Relaxed surfaces of Os4GeSi3 (P21)

Miller indices refer to the conventional cell with roughly a = 9.6 Å, b = 4.8 Å, c = 4.8 Å, beta = 89.7°. A slab's termination, or an adsorbate's site, needn't be the most stable one. Unless it was free, the lattice is the bulk crystal's, which may come from another functional.

A (100) slab (4 Ge, 16 Os and 12 Si atoms), relaxed in r2SCAN:
32
Lattice="4.7961 0 0 0 4.8099 0 0 0 32.2885" pbc="T T F"
Ge 1.602 1.993 7.303
Os 0.73 4.405 7.596
Si 3.143 4.422 8.171
Os 4.101 1.906 8.459
Os 1.785 2.993 9.712
Si 0.78 0.509 9.774
Si 4.001 2.832 10.636
Os 2.961 0.627 10.806
Os 0.556 4.264 11.963
Si 1.59 2.051 12.123
Si 3.172 4.474 12.969
Os 4.21 1.847 13.137
Os 1.792 3.084 14.297
Si 0.799 0.468 14.513
Ge 4.016 2.908 15.35
Os 2.991 0.663 15.535
Os 0.593 4.328 16.753
Ge 1.618 2.083 16.939
Si 3.197 4.522 17.776
Os 4.19 1.906 17.992
Os 1.812 3.143 19.152
Si 0.774 0.516 19.319
Si 3.988 2.94 20.165
Os 2.954 0.726 20.325
Os 0.563 4.363 21.482
Si 1.603 2.159 21.653
Si 3.178 4.482 22.515
Os 4.183 1.997 22.577
Os 1.703 3.085 23.83
Si 0.745 0.569 24.118
Os 3.128 0.585 24.692
Ge 4 2.998 24.986

A (201) slab (8 Ge, 32 Os and 24 Si atoms), relaxed in r2SCAN:
64
Lattice="4.7961 0 0 0 13.5015 0 0 0 27.4803" pbc="T T F"
Ge 1.748 4.382 7.125
Si 1.708 11.09 7.26
Si 0.712 8.419 7.833
Os 4.177 10.44 7.842
Si 0.722 1.699 7.883
Os 4.191 3.666 7.972
Os 3.054 7.936 8.639
Os 3.037 1.207 8.688
Os 0.67 6.174 8.712
Os 0.692 12.94 8.673
Si 3.148 12.363 9.064
Si 3.142 5.6 9.166
Os 1.77 3.63 9.579
Os 1.775 10.393 9.572
Si 3.982 2.84 10.138
Ge 4.046 9.615 10.11
Si 1.562 0.986 10.527
Ge 1.607 7.719 10.567
Os 4.136 0.114 11.084
Si 0.764 4.962 11.239
Os 4.128 6.83 11.187
Si 0.804 11.749 11.215
Os 0.559 2.638 12.035
Os 2.962 4.321 12.098
Os 0.597 9.383 12.113
Os 3.008 11.063 12.08
Os 1.747 0.137 12.808
Si 3.155 2.044 12.857
Os 1.767 6.833 12.906
Si 3.176 8.765 12.907
Ge 4.008 12.804 13.441
Si 3.977 6.005 13.465
Si 1.579 4.258 14.015
Ge 1.61 10.96 14.039
Si 0.778 1.498 14.573
Os 4.165 3.43 14.574
Si 0.757 8.218 14.623
Os 4.145 10.126 14.673
Os 2.995 0.879 15.367
Os 0.564 5.942 15.383
Os 2.957 7.625 15.445
Os 0.61 12.701 15.401
Si 3.162 5.301 16.241
Os 1.73 3.432 16.293
Si 3.202 12.015 16.265
Os 1.738 10.149 16.397
Ge 4.005 2.544 16.913
Si 3.96 9.276 16.954
Si 1.584 7.422 17.342
Ge 1.648 0.647 17.37
Os 4.168 6.632 17.901
Os 4.173 13.371 17.908
Si 0.744 4.663 18.314
Si 0.75 11.401 18.416
Os 0.656 2.327 18.842
Os 3.068 4.088 18.768
Os 0.639 9.055 18.792
Os 3.09 10.824 18.808
Os 1.793 6.597 19.508
Si 3.11 1.843 19.647
Si 3.12 8.564 19.597
Os 1.778 13.324 19.638
Si 4.106 12.674 20.22
Ge 4.146 5.88 20.355

A (001) slab (6 Ge, 24 Os and 18 Si atoms), relaxed in r2SCAN with the first 16 atoms held:
48
Lattice="4.7961 0 0 0 9.5649 0 0 0 27.6548" pbc="T T F"
Os 0.551 4.119 12
Os 0.591 8.869 12.033
Si 3.168 3.104 12.219
Si 3.196 7.853 12.225
Si 0.798 1.531 13.007
Si 0.77 6.279 13.013
Os 2.989 0.514 13.199
Os 2.949 5.264 13.232
Os 4.212 2.913 14.387
Os 4.191 7.604 14.412
Si 1.593 3.907 14.624
Ge 1.62 8.649 14.602
Ge 4.018 0.689 15.44
Si 3.991 5.431 15.418
Os 1.793 1.734 15.63
Os 1.814 6.425 15.655
Si 3.06 3.13 7.478
Si 3.122 7.935 7.484
Os 0.718 8.733 7.518
Os 0.703 3.979 7.551
Si 0.653 1.602 7.946
Si 0.672 6.37 8.001
Os 2.983 0.74 8.334
Os 2.979 5.459 8.398
Os 4.122 2.98 9.711
Os 4.147 7.642 9.733
Si 1.623 3.949 9.766
Ge 1.666 8.716 9.771
Ge 3.998 0.697 10.6
Si 3.952 5.431 10.605
Os 1.769 1.781 10.833
Os 1.798 6.48 10.855
Os 0.589 4.088 16.792
Os 0.605 8.822 16.835
Si 3.201 3.04 16.998
Si 3.195 7.803 17.036
Si 0.747 1.456 17.848
Os 3.05 0.468 17.94
Os 3.03 5.246 17.902
Si 0.734 6.257 17.859
Os 4.152 2.972 19.17
Os 4.152 7.708 19.212
Si 1.639 3.904 19.52
Ge 1.696 8.654 19.721
Os 1.638 1.58 20.049
Si 4.082 5.397 20.134
Os 1.652 6.202 20.07
Ge 4.049 0.703 20.341

A (101) slab (6 Ge, 24 Os and 18 Si atoms), relaxed in r2SCAN with the first 16 atoms held:
48
Lattice="4.7961 0 0 0 10.6655 0 0 0 25.9073" pbc="T T F"
Si 0.798 5.88 11.503
Os 0.591 3.454 11.638
Os 1.814 0.777 11.66
Si 1.593 8.73 11.875
Si 3.991 10.449 11.896
Os 2.989 5.059 12.133
Os 4.212 7.737 12.111
Si 3.196 2.634 12.268
Si 0.77 1.584 13.681
Os 1.793 7.244 13.753
Os 0.551 9.865 13.75
Ge 1.62 4.416 14.03
Ge 4.018 6.226 14.055
Os 2.949 0.777 14.335
Os 4.191 3.398 14.332
Si 3.168 9.058 14.404
Si 0.725 3.7 7.263
Si 1.646 6.686 7.501
Si 4.099 8.189 7.466
Os 1.829 9.139 7.451
Os 0.697 1.257 7.623
Si 3.159 0.525 7.736
Os 4.257 5.67 7.847
Os 3.105 2.998 7.862
Os 1.792 5.164 9.434
Si 0.79 10.149 9.372
Os 0.589 7.754 9.502
Ge 1.658 2.285 9.693
Ge 4.03 4.158 9.769
Os 4.156 1.281 10.033
Si 3.181 6.962 10.049
Os 2.961 9.327 10.056
Os 1.749 2.881 15.925
Os 0.608 5.564 15.913
Si 0.826 7.946 15.908
Si 1.579 0.1 16.123
Si 4.004 1.944 16.244
Os 4.193 9.768 16.436
Si 3.193 4.722 16.509
Os 3.05 7.167 16.455
Os 0.672 1.236 17.975
Os 1.83 9.298 17.983
Si 0.74 3.7 18.113
Os 3.093 2.966 18.281
Os 4.177 5.689 18.448
Si 3.099 0.552 18.573
Ge 1.747 6.618 18.617
Ge 4.129 8.352 18.592
